Relaxed structures from a DFT study of CH3CHC adsorbed on Ru(0001)

They can include metastable forms and reference structures, such as a clean host or a free molecule. Learned potentials proposed many of the starting structures, and made any amorphous part.

A slab (C3H4Ru64), relaxed in rev-vdW-DF2 with the first 32 atoms held:
71
Lattice="10.8425 0 0 -5.4212 9.3898 0 0 0 25" pbc="T T F"
Ru 0 1.565 6
Ru 2.711 1.565 6
Ru 5.421 1.565 6
Ru 8.132 1.565 6
Ru -1.355 3.912 6
Ru 1.355 3.912 6
Ru 4.066 3.912 6
Ru 6.777 3.912 6
Ru -2.711 6.26 6
Ru 0 6.26 6
Ru 2.711 6.26 6
Ru 5.421 6.26 6
Ru -4.066 8.607 6
Ru -1.355 8.607 6
Ru 1.355 8.607 6
Ru 4.066 8.607 6
Ru 1.355 0.783 8.138
Ru 4.066 0.783 8.138
Ru 6.777 0.783 8.138
Ru 9.487 0.783 8.138
Ru 0 3.13 8.138
Ru 2.711 3.13 8.138
Ru 5.421 3.13 8.138
Ru 8.132 3.13 8.138
Ru -1.355 5.477 8.138
Ru 1.355 5.477 8.138
Ru 4.066 5.477 8.138
Ru 6.777 5.477 8.138
Ru -2.711 7.825 8.138
Ru 0 7.825 8.138
Ru 2.711 7.825 8.138
Ru 5.421 7.825 8.138
Ru -1.349 8.598 10.243
Ru -0.002 1.564 10.272
Ru 2.72 1.564 10.27
Ru 5.424 1.566 10.272
Ru 8.146 1.562 10.269
Ru -1.348 3.897 10.27
Ru 1.364 3.907 10.271
Ru 4.072 3.91 10.268
Ru 6.782 3.907 10.271
Ru -2.703 6.26 10.271
Ru 0 6.26 10.277
Ru 2.714 6.258 10.27
Ru 5.429 6.258 10.268
Ru -4.05 8.598 10.27
Ru 1.352 8.603 10.272
Ru 4.074 8.604 10.27
Ru 1.327 0.803 12.328
Ru 6.815 0.806 12.325
Ru 9.486 0.767 12.334
Ru 0.012 3.13 12.331
Ru 2.709 3.142 12.331
Ru 5.43 3.139 12.333
Ru 8.128 3.125 12.329
Ru -1.355 5.428 12.328
Ru 1.349 5.482 12.337
Ru 4.068 5.479 12.33
Ru 6.783 5.481 12.339
Ru 2.687 7.825 12.335
Ru 5.45 7.823 12.334
Ru 4.07 0.838 12.377
Ru -2.78 7.78 12.41
Ru 0.07 7.79 12.411
C -1.362 8.544 13.612
C 4.067 0.191 14.571
H 1.924 0.344 14.898
H 5.037 0.44 15.02
C 2.875 0.568 15.413
H 2.893 1.638 15.667
H -2.541 9.385 16.359

A slab (C3H4Ru64), relaxed in rev-vdW-DF2 with the first 32 atoms held:
71
Lattice="10.8425 0 0 -5.4212 9.3898 0 0 0 25" pbc="T T F"
Ru 0 1.565 6
Ru 2.711 1.565 6
Ru 5.421 1.565 6
Ru 8.132 1.565 6
Ru -1.355 3.912 6
Ru 1.355 3.912 6
Ru 4.066 3.912 6
Ru 6.777 3.912 6
Ru -2.711 6.26 6
Ru 0 6.26 6
Ru 2.711 6.26 6
Ru 5.421 6.26 6
Ru -4.066 8.607 6
Ru -1.355 8.607 6
Ru 1.355 8.607 6
Ru 4.066 8.607 6
Ru 1.355 0.783 8.138
Ru 4.066 0.783 8.138
Ru 6.777 0.783 8.138
Ru 9.487 0.783 8.138
Ru 0 3.13 8.138
Ru 2.711 3.13 8.138
Ru 5.421 3.13 8.138
Ru 8.132 3.13 8.138
Ru -1.355 5.477 8.138
Ru 1.355 5.477 8.138
Ru 4.066 5.477 8.138
Ru 6.777 5.477 8.138
Ru -2.711 7.825 8.138
Ru 0 7.825 8.138
Ru 2.711 7.825 8.138
Ru 5.421 7.825 8.138
Ru 5.429 1.556 10.243
Ru 0.009 1.561 10.27
Ru 2.728 1.555 10.271
Ru 8.13 1.561 10.272
Ru -1.342 3.909 10.271
Ru 1.352 3.911 10.269
Ru 4.077 3.912 10.272
Ru 6.78 3.914 10.27
Ru 0.006 6.244 10.27
Ru -2.705 6.255 10.271
Ru 2.719 6.254 10.271
Ru 5.427 6.258 10.267
Ru -4.058 8.606 10.268
Ru -1.346 8.609 10.274
Ru 1.356 8.605 10.275
Ru 4.07 8.605 10.27
Ru 1.385 0.784 12.336
Ru 9.465 0.78 12.333
Ru 0.003 3.115 12.333
Ru 2.682 3.152 12.323
Ru 8.17 3.152 12.33
Ru -1.359 5.475 12.33
Ru 1.368 5.475 12.331
Ru 4.064 5.485 12.334
Ru 6.785 5.492 12.33
Ru -2.703 7.829 12.339
Ru 0.001 7.775 12.329
Ru 2.706 7.829 12.338
Ru 5.425 7.827 12.33
Ru 4 0.744 12.416
Ru 6.851 0.742 12.404
Ru 5.423 3.186 12.377
C 5.437 1.503 13.611
C 5.423 2.539 14.57
H 7.564 2.698 14.903
H 4.45 2.784 15.017
C 6.611 2.917 15.418
H 6.589 3.986 15.675
H 6.604 2.34 16.36

A slab (C3H4Ru64), relaxed in rev-vdW-DF2 with the first 32 atoms held:
71
Lattice="10.8425 0 0 -5.4212 9.3898 0 0 0 25" pbc="T T F"
Ru 0 1.565 6
Ru 2.711 1.565 6
Ru 5.421 1.565 6
Ru 8.132 1.565 6
Ru -1.355 3.912 6
Ru 1.355 3.912 6
Ru 4.066 3.912 6
Ru 6.777 3.912 6
Ru -2.711 6.26 6
Ru 0 6.26 6
Ru 2.711 6.26 6
Ru 5.421 6.26 6
Ru -4.066 8.607 6
Ru -1.355 8.607 6
Ru 1.355 8.607 6
Ru 4.066 8.607 6
Ru 1.355 0.783 8.138
Ru 4.066 0.783 8.138
Ru 6.777 0.783 8.138
Ru 9.487 0.783 8.138
Ru 0 3.13 8.138
Ru 2.711 3.13 8.138
Ru 5.421 3.13 8.138
Ru 8.132 3.13 8.138
Ru -1.355 5.477 8.138
Ru 1.355 5.477 8.138
Ru 4.066 5.477 8.138
Ru 6.777 5.477 8.138
Ru -2.711 7.825 8.138
Ru 0 7.825 8.138
Ru 2.711 7.825 8.138
Ru 5.421 7.825 8.138
Ru 6.788 3.897 10.229
Ru 4.066 8.617 10.229
Ru 0.006 1.556 10.275
Ru 2.72 1.558 10.268
Ru 5.424 1.565 10.272
Ru 8.144 1.562 10.273
Ru -1.353 3.912 10.277
Ru 1.365 3.91 10.265
Ru 4.08 3.908 10.268
Ru -2.709 6.253 10.268
Ru 0.006 6.26 10.27
Ru 2.72 6.263 10.27
Ru 5.43 6.256 10.274
Ru -4.065 8.603 10.271
Ru -1.335 8.612 10.259
Ru 1.364 8.599 10.275
Ru 1.357 0.825 12.337
Ru 4.08 0.797 12.33
Ru 6.781 0.785 12.33
Ru 9.5 0.776 12.329
Ru 0.008 3.132 12.33
Ru 2.713 3.128 12.329
Ru 5.433 3.145 12.33
Ru 8.133 3.139 12.327
Ru -1.32 5.455 12.34
Ru 1.359 5.479 12.33
Ru 4.042 5.458 12.333
Ru 0.025 7.829 12.327
Ru 2.73 7.824 12.329
Ru 6.769 5.482 12.412
Ru -2.677 7.846 12.388
Ru 5.434 7.808 12.414
C 6.747 7.008 13.732
C -3.182 7.532 14.653
H -1.972 5.754 14.935
H -3.42 8.511 15.092
C -2.214 6.7 15.452
H -1.28 7.249 15.642
H -2.657 6.44 16.43
